Relaxed surfaces of Cu3Al2 (I4/mmm)

Miller indices refer to the conventional cell with roughly a = 3.0 Å, c = 13.9 Å. A slab's termination, or an adsorbate's site, needn't be the most stable one. Unless it was free, the lattice is the bulk crystal's, which may come from another functional.

A (110) slab (8 Al and 12 Cu atoms), relaxed in r2SCAN with the first 10 atoms held:
20
Lattice="4.2441 0 0 -2.122 6.9641 0 0 0 20.5061" pbc="T T F"
Al 2.122 1.463 5.741
Al 0 5.501 5.741
Cu 0 2.789 5.83
Cu 2.122 4.175 5.83
Cu 0 0 5.855
Cu 2.122 0 7.942
Al 0 1.457 7.942
Cu 2.122 2.811 7.942
Cu 0 4.153 7.942
Al 2.122 5.507 7.942
Cu 0 0 10.074
Al 2.123 1.453 10.087
Cu 0.001 2.804 10.079
Cu 2.121 4.16 10.079
Al -0.001 5.511 10.087
Cu 2.122 0 12.176
Cu 2.122 2.792 12.192
Cu 0 4.172 12.192
Al 0 1.462 12.282
Al 2.122 5.502 12.282

A (110) slab with Cl added as an adsorbate (16 Al, 1 Cl and 24 Cu atoms), relaxed in r2SCAN with the first 20 atoms held:
41
Lattice="2.122 6.9641 0 -8.4882 0 0 0 0 20.5061" pbc="T T F"
Al -6.366 1.463 5.741
Al -2.122 1.463 5.741
Al -4.244 5.501 5.741
Al 0 5.501 5.741
Cu -4.244 2.789 5.83
Cu 0 2.789 5.83
Cu -6.366 4.175 5.83
Cu -2.122 4.175 5.83
Cu -4.244 0 5.855
Cu 0 0 5.855
Cu -6.366 0 7.942
Cu -2.122 0 7.942
Al -4.244 1.457 7.942
Al 0 1.457 7.942
Cu -6.366 2.811 7.942
Cu -2.122 2.811 7.942
Cu -4.244 4.153 7.942
Cu 0 4.153 7.942
Al -6.366 5.507 7.942
Al -2.122 5.507 7.942
Cu -0.015 0.016 10.002
Al -2.146 1.442 10.087
Al -6.38 1.461 10.121
Cu -4.268 2.799 10.065
Cu -0.014 2.798 10.082
Cu -2.148 4.16 10.065
Al -4.274 5.525 10.08
Al -0.008 5.518 10.072
Cu -2.146 6.947 10.055
Cu -6.383 4.164 10.201
Cu -4.227 4.172 12.124
Cu -0.055 4.177 12.132
Cu -2.14 2.774 12.193
Cu -0.031 6.94 12.169
Cu -4.254 6.959 12.193
Al -4.234 1.408 12.255
Al -0.05 1.392 12.255
Cu -6.388 2.703 12.28
Al -2.143 5.51 12.306
Al -6.382 5.57 12.386
Cl -6.451 4.226 14.244

A (110) slab with Cl added as an adsorbate (16 Al, 1 Cl and 24 Cu atoms), relaxed in r2SCAN with the first 20 atoms held:
41
Lattice="2.122 6.9641 0 -8.4882 0 0 0 0 20.5061" pbc="T T F"
Al -6.366 1.463 5.741
Al -2.122 1.463 5.741
Al -4.244 5.501 5.741
Al 0 5.501 5.741
Cu -4.244 2.789 5.83
Cu 0 2.789 5.83
Cu -6.366 4.175 5.83
Cu -2.122 4.175 5.83
Cu -4.244 0 5.855
Cu 0 0 5.855
Cu -6.366 0 7.942
Cu -2.122 0 7.942
Al -4.244 1.457 7.942
Al 0 1.457 7.942
Cu -6.366 2.811 7.942
Cu -2.122 2.811 7.942
Cu -4.244 4.153 7.942
Cu 0 4.153 7.942
Al -6.366 5.507 7.942
Al -2.122 5.507 7.942
Cu -4.25 2.796 10.042
Cu -6.36 4.168 10.042
Cu -0.002 0.007 10.088
Al -6.367 1.436 10.13
Al -2.121 1.457 10.101
Cu 0.006 2.813 10.072
Cu -2.128 4.151 10.072
Al -4.243 5.528 10.13
Al -0.001 5.507 10.101
Cu -2.12 6.957 10.088
Cu -2.122 0 12.227
Cu -6.367 2.833 12.171
Cu -2.121 2.805 12.224
Cu -4.243 4.131 12.171
Cu -0.001 4.159 12.224
Cu -6.366 0 12.28
Al -4.216 1.483 12.277
Al -0.026 1.49 12.293
Al -6.394 5.481 12.277
Al -2.096 5.474 12.293
Cl -6.366 0 14.529

A (110) slab (16 Al and 24 Cu atoms), relaxed in r2SCAN with the first 20 atoms held:
40
Lattice="2.122 6.9641 0 -8.4882 0 0 0 0 20.5061" pbc="T T F"
Al -6.366 1.463 5.741
Al -2.122 1.463 5.741
Al -4.244 5.501 5.741
Al 0 5.501 5.741
Cu -4.244 2.789 5.83
Cu 0 2.789 5.83
Cu -6.366 4.175 5.83
Cu -2.122 4.175 5.83
Cu -4.244 0 5.855
Cu 0 0 5.855
Cu -6.366 0 7.942
Cu -2.122 0 7.942
Al -4.244 1.457 7.942
Al 0 1.457 7.942
Cu -6.366 2.811 7.942
Cu -2.122 2.811 7.942
Cu -4.244 4.153 7.942
Cu 0 4.153 7.942
Al -6.366 5.507 7.942
Al -2.122 5.507 7.942
Cu -8.475 0.002 10.058
Cu -4.231 0.001 10.054
Al -6.35 1.452 10.096
Al -2.107 1.453 10.097
Cu -4.225 2.811 10.093
Cu 0.019 2.81 10.084
Cu -6.348 4.16 10.08
Cu -2.104 4.157 10.083
Al -4.228 5.514 10.1
Al 0.016 5.516 10.098
Cu -6.351 0.007 12.204
Cu -2.101 0.004 12.202
Cu -6.348 2.793 12.205
Cu -2.111 2.792 12.211
Cu -4.226 4.183 12.221
Cu 0.014 4.184 12.21
Al -4.226 1.449 12.294
Al 0.017 1.461 12.292
Al -6.351 5.514 12.292
Al -2.107 5.52 12.292
